Relaxed structures from a DFT study of Ni on Si's site at the 90° Shockley partial in Si (Fd-3m)

They can include metastable forms and reference structures, such as a clean host or a free molecule. Learned potentials proposed many of the starting structures, and made any amorphous part.

The defect in the dipole's cell (NiSi575), relaxed in r2SCAN:
576
Lattice="18.8602 -18.9094 0.0129 21.0645 18.9094 -0.0214 0 0 15.3992" pbc="T T T"
Si 19.643 -16.151 0.012
Si 21.831 -15.35 0.015
Si 21.74 -12.992 0.011
Si 17.302 -12.196 0.008
Si 23.925 -12.163 0.013
Si 17.268 -9.831 0.008
Si 23.9 -9.821 0.011
Si 19.493 -9.048 0.011
Si 19.524 -6.687 0.014
Si 26.124 -6.696 0.01
Si 8.258 -5.888 0.003
Si 15.072 -5.893 0.003
Si 21.753 -5.899 0.015
Si 28.335 -5.929 0.035
Si 34.775 -3.6 0
Si 15.169 -3.527 0.005
Si 21.863 -3.539 0.021
Si 3.675 -2.762 0.016
Si 17.443 -2.753 0.008
Si 24.104 -2.752 0.021
Si 17.744 -0.403 0.016
Si 1.077 0.395 0.026
Si 19.985 0.399 0.001
Si 20.267 2.749 0.01
Si 7.341 2.788 0
Si 13.747 2.896 0.019
Si 29.361 3.445 -0.009
Si 22.521 3.538 0.01
Si 15.956 3.61 0.01
Si 29.378 5.838 -0.013
Si 16.016 5.947 0.013
Si 22.622 5.897 0.004
Si 18.227 6.716 0.005
Si 24.87 6.666 0.004
Si 24.895 9.035 0
Si 11.642 9.065 -0.003
Si 18.244 9.063 0.008
Si 13.842 9.841 0.031
Si 27.132 9.815 0.005
Si 20.454 9.85 -0.002
Si 20.416 12.206 -0.003
Si 27.103 12.194 -0.005
Si 16.003 12.967 0
Si 22.627 12.992 -0.008
Si 22.529 15.351 -0.009
Si 18.084 16.14 -0.005
Si 28.373 -3.58 0.051
Si 3.344 -0.402 0.077
Si 7.628 0.424 0.069
Si 13.812 12.179 0.068
Si 30.53 -2.708 0.198
Si 13.351 0.614 0.265
Si 30.967 -0.352 0.698
Si 11.136 0.615 1.254
Si 33.232 -0.54 1.7
Si 11.719 -3.426 1.804
Si 30.511 2.531 1.841
Si 10.581 2.867 1.761
Si 16.326 -16.142 1.929
Si 18.528 -15.345 1.937
Si 18.427 -12.987 1.932
Si 25.025 -12.962 1.923
Si 13.916 -12.243 1.923
Si 20.634 -12.198 1.934
Si 13.901 -9.854 1.92
Si 20.6 -9.841 1.933
Si 27.186 -9.82 1.912
Si 16.139 -9.057 1.935
Si 29.404 -9.094 1.933
Si 9.433 -9.049 1.931
Si 22.808 -9.042 1.938
Si 29.393 -6.773 1.943
Si 16.169 -6.682 1.939
Si 22.837 -6.691 1.94
Si 9.435 -6.642 1.923
Si 18.415 -5.904 1.939
Si 25.054 -5.908 1.94
Si 11.686 -5.826 1.865
Si 4.83 -3.541 1.944
Si 18.519 -3.541 1.944
Si 20.77 -2.751 1.937
Si 33.688 -2.838 1.933
Si 14.057 -2.7 1.909
Si 21.053 -0.401 1.917
Si 23.329 0.382 1.871
Si 37.702 0.406 1.911
Si 23.635 2.731 1.92
Si 4.077 2.757 1.931
Si 16.97 2.759 1.939
Si 32.778 3.416 1.877
Si 19.198 3.548 1.936
Si 25.937 3.464 1.914
Si 6.228 3.605 1.904
Si 12.714 3.731 1.923
Si 25.998 5.845 1.915
Si 32.744 5.823 1.894
Si 19.299 5.904 1.931
Si 12.736 6.039 1.934
Si 28.263 6.6 1.936
Si 14.949 6.747 1.937
Si 21.525 6.695 1.927
Si 8.343 6.766 1.865
Si 28.274 9.009 1.927
Si 14.948 9.077 1.949
Si 21.555 9.055 1.925
Si 23.782 9.839 1.921
Si 17.148 9.857 1.931
Si 17.106 12.202 1.93
Si 23.753 12.205 1.92
Si 19.302 12.992 1.922
Si 25.978 13 1.92
Si 19.2 15.343 1.915
Si 21.388 16.142 1.913
Si 21.074 18.501 1.921
Si 31.57 -5.967 2.017
Si 25.146 -3.554 1.953
Si 27.371 -2.792 1.997
Si 7.054 -2.711 1.952
Si 27.861 -0.462 2.018
Si 14.532 -0.372 2.011
Si 4.476 0.41 1.998
Si 16.751 0.404 1.964
Si 31.516 -3.629 2.092
Si 6.79 -0.343 2.105
Ni 29.912 0.431 2.487
Si 11.235 -0.343 3.462
Si 34.248 0.351 3.684
Si 9.47 3.682 3.696
Si 15.07 -13.008 3.848
Si 10.546 -9.888 3.848
Si 26.086 -9.079 3.846
Si 12.775 -9.04 3.838
Si 12.79 -6.637 3.82
Si 8.308 -3.394 3.85
Si 10.657 -2.651 3.752
Si 24.301 -0.42 3.823
Si 36.558 -0.411 3.781
Si 26.536 0.315 3.794
Si 1.097 0.401 3.842
Si 33.989 2.715 3.804
Si 13.688 2.784 3.829
Si 22.532 3.534 3.844
Si 36.213 3.536 3.823
Si 29.389 5.71 3.841
Si 22.633 5.898 3.845
Si 9.452 6.007 3.767
Si 31.613 6.607 3.829
Si 24.884 6.669 3.835
Si 24.912 9.047 3.838
Si 27.154 9.842 3.841
Si 20.407 12.195 3.847
Si 27.146 12.239 3.839
Si 22.616 12.981 3.842
Si 22.512 15.339 3.837
Si 18.089 16.151 3.834
Si 19.648 -16.149 3.863
Si 21.833 -15.346 3.867
Si 21.735 -12.996 3.86
Si 17.293 -12.213 3.855
Si 23.926 -12.2 3.858
Si 23.888 -9.858 3.859
Si 17.264 -9.848 3.855
Si 19.488 -9.062 3.858
Si 26.086 -6.753 3.863
Si 19.519 -6.703 3.859
Si 28.303 -6.063 3.874
Si 15.053 -5.872 3.862
Si 21.742 -5.91 3.862
Si 8.32 -5.81 3.857
Si 28.318 -3.762 3.897
Si 21.841 -3.556 3.86
Si 34.787 -3.586 3.867
Si 15.126 -3.493 3.87
Si 3.65 -2.772 3.86
Si 24.064 -2.769 3.864
Si 17.421 -2.741 3.87
Si 3.33 -0.41 3.867
Si 17.727 -0.391 3.925
Si 13.433 0.426 3.903
Si 20.001 0.396 3.876
Si 27.001 2.64 3.868
Si 20.278 2.748 3.856
Si 7.297 2.89 3.855
Si 29.375 3.216 3.876
Si 15.904 3.558 3.859
Si 15.993 5.912 3.861
Si 18.208 6.693 3.854
Si 11.644 6.774 3.855
Si 18.233 9.045 3.851
Si 11.637 9.094 3.864
Si 13.848 9.836 3.876
Si 20.443 9.838 3.85
Si 13.824 12.165 3.903
Si 16.004 12.977 3.858
Si 30.433 -2.86 4.059
Si 7.704 0.599 4.121
Si 29.75 -0.637 4.521
Si 9.908 0.605 5.124
Si 27.624 -0.658 5.604
Si 10.448 2.85 5.629
Si 11.708 -3.438 5.737
Si 33.383 -0.431 5.703
Si 37.689 0.395 5.702
Si 8.357 6.744 5.718
Si 21.095 18.507 5.739
Si 16.299 -16.155 5.775
Si 18.508 -15.359 5.785
Si 18.414 -13.001 5.784
Si 25.024 -12.949 5.797
Si 13.94 -12.21 5.772
Si 20.622 -12.213 5.787
Si 20.583 -9.859 5.787
Si 13.915 -9.834 5.762
Si 27.193 -9.834 5.767
Si 9.43 -9.062 5.774
Si 22.79 -9.07 5.784
Si 29.4 -9.073 5.804
Si 16.15 -9.049 5.777
Si 29.396 -6.754 5.819
Si 9.432 -6.656 5.776
Si 16.179 -6.682 5.777
Si 22.805 -6.727 5.789
Si 25.012 -5.964 5.788
Si 18.424 -5.906 5.783
Si 11.679 -5.837 5.758
Si 4.815 -3.559 5.775
Si 25.059 -3.634 5.797
Si 18.53 -3.546 5.784
Si 27.262 -2.938 5.796
Si 20.779 -2.752 5.787
Si 33.692 -2.789 5.787
Si 7.024 -2.714 5.766
Si 14.016 -2.696 5.819
Si 21.07 -0.403 5.794
Si 4.316 0.403 5.819
Si 16.593 0.411 5.849
Si 23.312 0.395 5.774
Si 23.612 2.743 5.776
Si 4.08 2.768 5.779
Si 16.957 2.755 5.787
Si 19.194 3.541 5.778
Si 25.892 3.503 5.766
Si 32.853 3.5 5.762
Si 6.237 3.625 5.8
Si 12.661 3.585 5.756
Si 12.705 5.93 5.765
Si 19.296 5.901 5.777
Si 25.983 5.869 5.765
Si 32.785 5.872 5.757
Si 28.253 6.594 5.754
Si 14.914 6.706 5.785
Si 21.526 6.685 5.771
Si 14.93 9.048 5.798
Si 21.554 9.046 5.771
Si 28.271 9.002 5.753
Si 17.138 9.827 5.776
Si 23.781 9.826 5.765
Si 17.108 12.171 5.77
Si 23.747 12.192 5.763
Si 19.297 12.99 5.769
Si 25.97 12.984 5.761
Si 19.201 15.346 5.761
Si 21.393 16.144 5.762
Si 31.595 -5.998 5.851
Si 31.569 -3.677 5.911
Si 6.526 -0.378 5.88
Si 14.269 -0.333 5.948
Si 30.64 2.643 5.857
Si 31.18 0.337 6.128
Si 9.814 -0.375 7.31
Si 10.406 -2.685 7.594
Si 26.739 0.319 7.586
Si 34.494 0.368 7.591
Si 9.467 3.672 7.588
Si 9.443 5.995 7.645
Si 19.642 -16.153 7.711
Si 21.83 -15.352 7.715
Si 15.072 -12.997 7.703
Si 21.739 -12.995 7.711
Si 17.294 -12.204 7.71
Si 23.924 -12.167 7.713
Si 10.549 -9.871 7.703
Si 17.262 -9.838 7.709
Si 23.897 -9.826 7.712
Si 12.784 -9.055 7.688
Si 19.486 -9.054 7.711
Si 26.104 -9.046 7.692
Si 12.813 -6.669 7.67
Si 19.515 -6.694 7.714
Si 26.121 -6.708 7.71
Si 8.257 -5.891 7.7
Si 15.069 -5.896 7.703
Si 21.742 -5.906 7.715
Si 28.334 -5.945 7.737
Si 28.372 -3.603 7.748
Si 34.798 -3.627 7.686
Si 8.182 -3.516 7.693
Si 15.168 -3.529 7.705
Si 21.843 -3.546 7.719
Si 3.673 -2.764 7.714
Si 17.441 -2.754 7.708
Si 24.075 -2.76 7.717
Si 17.744 -0.404 7.717
Si 24.431 -0.417 7.662
Si 36.708 -0.41 7.656
Si 1.078 0.393 7.726
Si 19.985 0.399 7.7
Si 20.266 2.749 7.707
Si 27.023 2.679 7.666
Si 34.015 2.706 7.692
Si 7.342 2.787 7.7
Si 13.748 2.897 7.718
Si 29.335 3.414 7.71
Si 22.519 3.538 7.702
Si 36.224 3.548 7.691
Si 15.956 3.613 7.71
Si 29.365 5.809 7.695
Si 22.623 5.897 7.699
Si 16.014 5.952 7.713
Si 31.609 6.636 7.679
Si 11.648 6.737 7.688
Si 18.227 6.716 7.704
Si 24.872 6.665 7.694
Si 24.895 9.033 7.693
Si 11.644 9.058 7.7
Si 18.243 9.064 7.705
Si 13.846 9.83 7.731
Si 20.453 9.849 7.697
Si 27.136 9.8 7.686
Si 20.414 12.205 7.695
Si 27.105 12.184 7.684
Si 16.013 12.947 7.693
Si 22.626 12.989 7.691
Si 22.527 15.349 7.688
Si 18.096 16.136 7.688
Si 3.344 -0.404 7.777
Si 7.628 0.423 7.77
Si 13.821 12.162 7.765
Si 30.582 -2.862 7.867
Si 13.356 0.614 7.965
Si 31.118 -0.617 8.34
Si 11.139 0.615 8.954
Si 33.321 -0.6 9.358
Si 11.72 -3.424 9.503
Si 10.582 2.866 9.461
Si 16.326 -16.146 9.627
Si 18.527 -15.347 9.636
Si 18.425 -12.99 9.631
Si 25.025 -12.964 9.624
Si 13.899 -12.254 9.625
Si 20.632 -12.2 9.634
Si 13.894 -9.862 9.621
Si 20.598 -9.844 9.633
Si 27.186 -9.824 9.613
Si 16.133 -9.062 9.635
Si 29.404 -9.099 9.635
Si 9.431 -9.043 9.628
Si 22.805 -9.045 9.637
Si 29.397 -6.781 9.646
Si 16.166 -6.685 9.64
Si 22.832 -6.695 9.638
Si 9.435 -6.639 9.621
Si 18.412 -5.907 9.64
Si 25.046 -5.914 9.635
Si 11.687 -5.823 9.563
Si 25.135 -3.562 9.641
Si 4.829 -3.545 9.641
Si 18.515 -3.542 9.646
Si 33.735 -2.889 9.629
Si 20.765 -2.752 9.641
Si 14.059 -2.698 9.609
Si 21.044 -0.4 9.626
Si 27.603 -0.437 9.613
Si 23.312 0.388 9.585
Si 37.7 0.402 9.606
Si 23.623 2.737 9.621
Si 4.077 2.756 9.63
Si 16.973 2.761 9.639
Si 32.734 3.386 9.607
Si 19.201 3.548 9.636
Si 25.917 3.485 9.612
Si 6.228 3.603 9.604
Si 12.716 3.73 9.624
Si 32.723 5.801 9.602
Si 19.3 5.905 9.631
Si 25.991 5.861 9.614
Si 12.737 6.038 9.636
Si 28.252 6.626 9.63
Si 14.949 6.75 9.642
Si 21.528 6.693 9.626
Si 8.343 6.763 9.565
Si 28.268 9.023 9.619
Si 21.555 9.054 9.625
Si 23.783 9.836 9.619
Si 17.149 9.854 9.633
Si 17.108 12.197 9.633
Si 23.752 12.203 9.618
Si 19.302 12.99 9.624
Si 25.978 12.995 9.613
Si 19.2 15.341 9.616
Si 21.388 16.14 9.614
Si 21.072 18.499 9.62
Si 31.587 -6.007 9.729
Si 27.351 -2.794 9.674
Si 7.052 -2.712 9.651
Si 14.538 -0.371 9.713
Si 4.472 0.408 9.699
Si 16.759 0.405 9.668
Si 30.386 2.641 9.697
Si 14.948 9.08 9.657
Si 31.565 -3.684 9.8
Si 6.787 -0.345 9.805
Si 29.802 0.339 10.006
Si 11.236 -0.342 11.162
Si 34.246 0.344 11.372
Si 9.471 3.682 11.396
Si 15.07 -13.008 11.545
Si 10.55 -9.867 11.548
Si 26.089 -9.071 11.545
Si 12.778 -9.028 11.537
Si 12.793 -6.629 11.519
Si 8.307 -3.391 11.549
Si 10.657 -2.649 11.451
Si 24.305 -0.406 11.541
Si 36.556 -0.413 11.479
Si 1.089 0.399 11.546
Si 26.523 0.367 11.511
Si 33.994 2.711 11.503
Si 13.69 2.784 11.53
Si 36.217 3.535 11.52
Si 22.633 5.899 11.549
Si 9.452 6.007 11.468
Si 31.612 6.64 11.533
Si 24.882 6.673 11.542
Si 24.912 9.051 11.541
Si 27.15 9.855 11.539
Si 20.407 12.195 11.549
Si 27.144 12.246 11.537
Si 22.616 12.98 11.543
Si 22.511 15.338 11.539
Si 18.094 16.15 11.539
Si 19.651 -16.149 11.56
Si 21.836 -15.345 11.565
Si 21.736 -12.994 11.559
Si 17.293 -12.212 11.553
Si 23.928 -12.197 11.557
Si 23.891 -9.853 11.558
Si 17.265 -9.847 11.554
Si 19.49 -9.06 11.557
Si 19.521 -6.699 11.559
Si 26.091 -6.744 11.559
Si 28.305 -6.039 11.565
Si 15.055 -5.867 11.562
Si 21.745 -5.904 11.561
Si 8.32 -5.806 11.555
Si 28.327 -3.732 11.58
Si 34.799 -3.601 11.584
Si 15.129 -3.49 11.571
Si 21.848 -3.549 11.56
Si 3.65 -2.775 11.559
Si 24.074 -2.76 11.56
Si 17.424 -2.739 11.573
Si 3.325 -0.413 11.569
Si 17.735 -0.39 11.633
Si 13.434 0.426 11.603
Si 20.013 0.397 11.592
Si 20.28 2.749 11.561
Si 26.992 2.696 11.572
Si 7.297 2.889 11.555
Si 29.324 3.436 11.633
Si 22.534 3.535 11.552
Si 15.906 3.559 11.56
Si 29.359 5.829 11.584
Si 15.994 5.912 11.563
Si 18.21 6.694 11.555
Si 11.644 6.774 11.557
Si 18.234 9.046 11.555
Si 11.638 9.095 11.567
Si 13.848 9.838 11.592
Si 20.445 9.838 11.551
Si 13.824 12.168 11.633
Si 16.008 12.967 11.568
Si 30.458 -2.861 11.733
Si 7.703 0.598 11.821
Si 29.906 -0.608 12.216
Si 9.908 0.605 12.823
Si 27.715 -0.614 13.258
Si 10.448 2.849 13.329
Si 11.709 -3.433 13.436
Si 33.406 -0.413 13.412
Si 37.669 0.393 13.413
Si 8.358 6.749 13.417
Si 21.083 18.507 13.446
Si 16.31 -16.153 13.468
Si 18.516 -15.357 13.481
Si 18.418 -12.998 13.482
Si 25.025 -12.946 13.496
Si 13.95 -12.198 13.468
Si 20.626 -12.208 13.485
Si 20.589 -9.852 13.485
Si 13.921 -9.823 13.46
Si 27.195 -9.826 13.466
Si 22.797 -9.06 13.482
Si 29.4 -9.059 13.502
Si 9.431 -9.046 13.475
Si 16.156 -9.043 13.476
Si 16.184 -6.676 13.476
Si 22.817 -6.714 13.487
Si 29.394 -6.735 13.515
Si 9.433 -6.646 13.476
Si 18.429 -5.901 13.483
Si 25.026 -5.943 13.483
Si 11.68 -5.83 13.457
Si 4.815 -3.558 13.476
Si 25.089 -3.607 13.489
Si 18.538 -3.542 13.485
Si 27.296 -2.895 13.484
Si 33.683 -2.774 13.488
Si 7.024 -2.713 13.466
Si 14.017 -2.693 13.518
Si 20.792 -2.748 13.491
Si 21.098 -0.401 13.512
Si 4.315 0.403 13.517
Si 16.592 0.411 13.55
Si 23.355 0.395 13.511
Si 23.618 2.747 13.488
Si 30.646 2.705 13.52
Si 4.081 2.769 13.479
Si 16.958 2.754 13.488
Si 19.194 3.542 13.481
Si 25.895 3.509 13.49
Si 32.87 3.525 13.453
Si 6.238 3.627 13.499
Si 12.661 3.584 13.456
Si 12.705 5.93 13.466
Si 19.297 5.901 13.479
Si 25.982 5.879 13.478
Si 32.794 5.894 13.451
Si 14.915 6.704 13.488
Si 21.527 6.686 13.474
Si 28.234 6.664 13.483
Si 14.932 9.046 13.506
Si 21.555 9.047 13.473
Si 28.26 9.048 13.471
Si 17.139 9.83 13.482
Si 23.782 9.827 13.469
Si 17.107 12.175 13.483
Si 23.748 12.193 13.465
Si 19.297 12.992 13.473
Si 25.97 12.985 13.464
Si 19.199 15.35 13.469
Si 21.392 16.145 13.466
Si 31.583 -5.949 13.571
Si 31.54 -3.608 13.647
Si 6.525 -0.378 13.58
Si 14.268 -0.332 13.648
Si 31.228 0.406 13.84
Si 9.814 -0.375 15.009
Si 10.406 -2.684 15.294
Si 26.918 0.298 15.345
Si 34.465 0.382 15.328
Si 9.466 3.674 15.288
Si 9.443 5.998 15.343
Si 15.083 -12.987 15.398
Si 10.555 -9.858 15.4
Si 12.79 -9.047 15.387
Si 26.106 -9.037 15.391
Si 12.816 -6.663 15.368
Si 8.182 -3.514 15.394
Si 24.531 -0.418 15.39
Si 36.685 -0.409 15.377
Si 27.064 2.671 15.372
Si 34.043 2.732 15.374
Si 36.248 3.56 15.38
Si 11.647 6.742 15.386
Si 31.623 6.654 15.375
